Relaxed structures: In0.0625Ga0.9375Sb/InAs0.75Sb0.25 on In0.0625Ga0.9375Sb(001)

Each layer is strained to the substrate's lattice, and an alloy is one quasirandom cell.

Bulk InAs0.75Sb0.25, strained in its (001) plane (12 As, 16 In and 4 Sb atoms), relaxed in r2SCAN+rVV10:
32
Lattice="8.6762 0 0 0 8.6762 0 0 0 12.5222" pbc="T T T"
In 0.094 4.328 0.703
In 4.235 4.34 0.725
In 0.016 0.012 0.789
In 4.322 0 0.811
As 2.155 0.017 2.321
As 6.522 0.027 2.321
As 2.151 4.316 2.319
Sb 6.517 4.324 2.324
In 2.099 6.506 3.778
In 2.165 2.165 3.861
In 6.608 6.604 3.909
In 6.507 2.088 3.992
As 0.048 2.153 5.448
As 4.287 2.151 5.449
As 0.066 6.522 5.447
Sb 4.302 6.518 5.456
In 0.1 0.001 6.983
In 0.086 4.336 6.96
In 4.232 0.089 7.074
In 4.249 4.242 7.052
As 2.142 0.014 8.637
Sb 6.527 0.015 8.636
As 2.144 4.323 8.631
Sb 6.529 4.322 8.637
In 2.168 6.518 10.144
In 2.154 2.158 10.166
In 6.502 6.507 10.345
In 6.517 2.168 10.371
As 0.058 2.148 11.768
As 4.279 2.149 11.768
As 0.055 6.528 11.764
As 4.278 6.528 11.766

A superlattice of the two layers (18 As, 22 Ga, 26 In and 30 Sb atoms), relaxed in r2SCAN:
96
Lattice="8.6762 0 0 0 8.6762 0 0 0 37.2008" pbc="T T T"
In 0.023 0.002 0.734
Ga 8.673 4.331 0.71
Ga 4.317 0.105 0.847
Ga 4.343 4.232 0.809
Sb 2.148 4.315 2.294
Sb 6.53 4.315 2.299
Sb 2.229 0.023 2.418
Sb 6.449 0.021 2.377
Ga 2.185 6.478 3.843
Ga 6.494 6.489 3.832
Ga 2.155 2.199 3.891
Ga 6.523 2.186 3.876
Sb 4.343 2.184 5.38
Sb 8.674 2.173 5.411
Sb 4.342 6.493 5.374
Sb 8.675 6.504 5.354
Ga 4.338 0 6.891
Ga 4.34 4.339 6.889
Ga 8.674 4.351 6.906
Ga 0 8.664 6.905
Sb 2.186 4.343 8.405
Sb 6.49 4.343 8.405
Sb 2.173 8.672 8.43
Sb 6.504 8.672 8.43
Ga 2.188 2.186 9.936
Ga 6.488 2.188 9.934
Ga 2.19 6.491 9.941
Ga 6.486 6.489 9.939
Sb 8.674 2.257 11.416
Sb 8.674 6.42 11.416
Sb 4.34 2.172 11.494
Sb 4.341 6.504 11.494
In 8.66 0 13.028
Ga 0.002 4.339 13.032
Ga 4.336 4.341 13.03
Ga 4.347 8.673 13.019
Sb 2.175 4.344 14.57
Sb 6.501 4.342 14.561
Sb 2.261 8.671 14.605
Sb 6.409 8.672 14.65
Ga 2.206 2.164 16.093
Ga 6.473 2.193 16.121
Ga 2.19 6.513 16.118
Ga 6.483 6.483 16.138
Sb 0.012 2.142 17.556
Sb 0.008 6.532 17.614
Sb 4.328 2.174 17.663
Sb 4.327 6.504 17.668
In 0.082 4.307 19.279
In 4.356 0.002 19.429
In 8.662 0.032 19.379
In 4.248 4.338 19.393
As 2.148 0.024 20.896
As 2.125 4.31 20.921
As 6.533 0.033 20.96
Sb 6.543 4.319 20.955
In 2.087 6.514 22.372
In 2.158 2.157 22.469
In 6.622 6.602 22.533
In 6.515 2.09 22.625
As 0.055 2.153 24.071
As 4.281 2.152 24.058
As 0.075 6.522 24.066
Sb 4.297 6.516 24.05
In 0.105 0 25.597
In 0.091 4.337 25.58
In 4.229 0.084 25.676
In 4.243 4.245 25.659
As 2.144 0.012 27.241
Sb 6.525 0.012 27.239
As 2.147 4.325 27.244
Sb 6.525 4.324 27.248
In 2.152 2.153 28.768
In 2.163 6.523 28.751
In 6.522 2.163 28.977
In 6.507 6.512 28.956
As 0.064 2.146 30.378
As 4.275 2.136 30.362
As 0.06 6.53 30.379
As 4.273 6.541 30.362
In 0.111 4.327 31.837
In 4.218 4.339 31.808
In 0.033 0.014 31.932
In 4.305 0 31.946
As 6.519 0.027 33.436
As 2.177 4.315 33.447
Sb 6.491 4.323 33.392
As 2.158 0.015 33.496
In 2.118 6.483 34.939
In 2.187 2.185 35.021
In 6.579 6.583 34.988
In 6.485 2.108 35.069
As 0.01 2.259 36.526
As 0.02 6.415 36.53
As 4.325 2.151 36.624
Sb 4.333 6.525 36.633
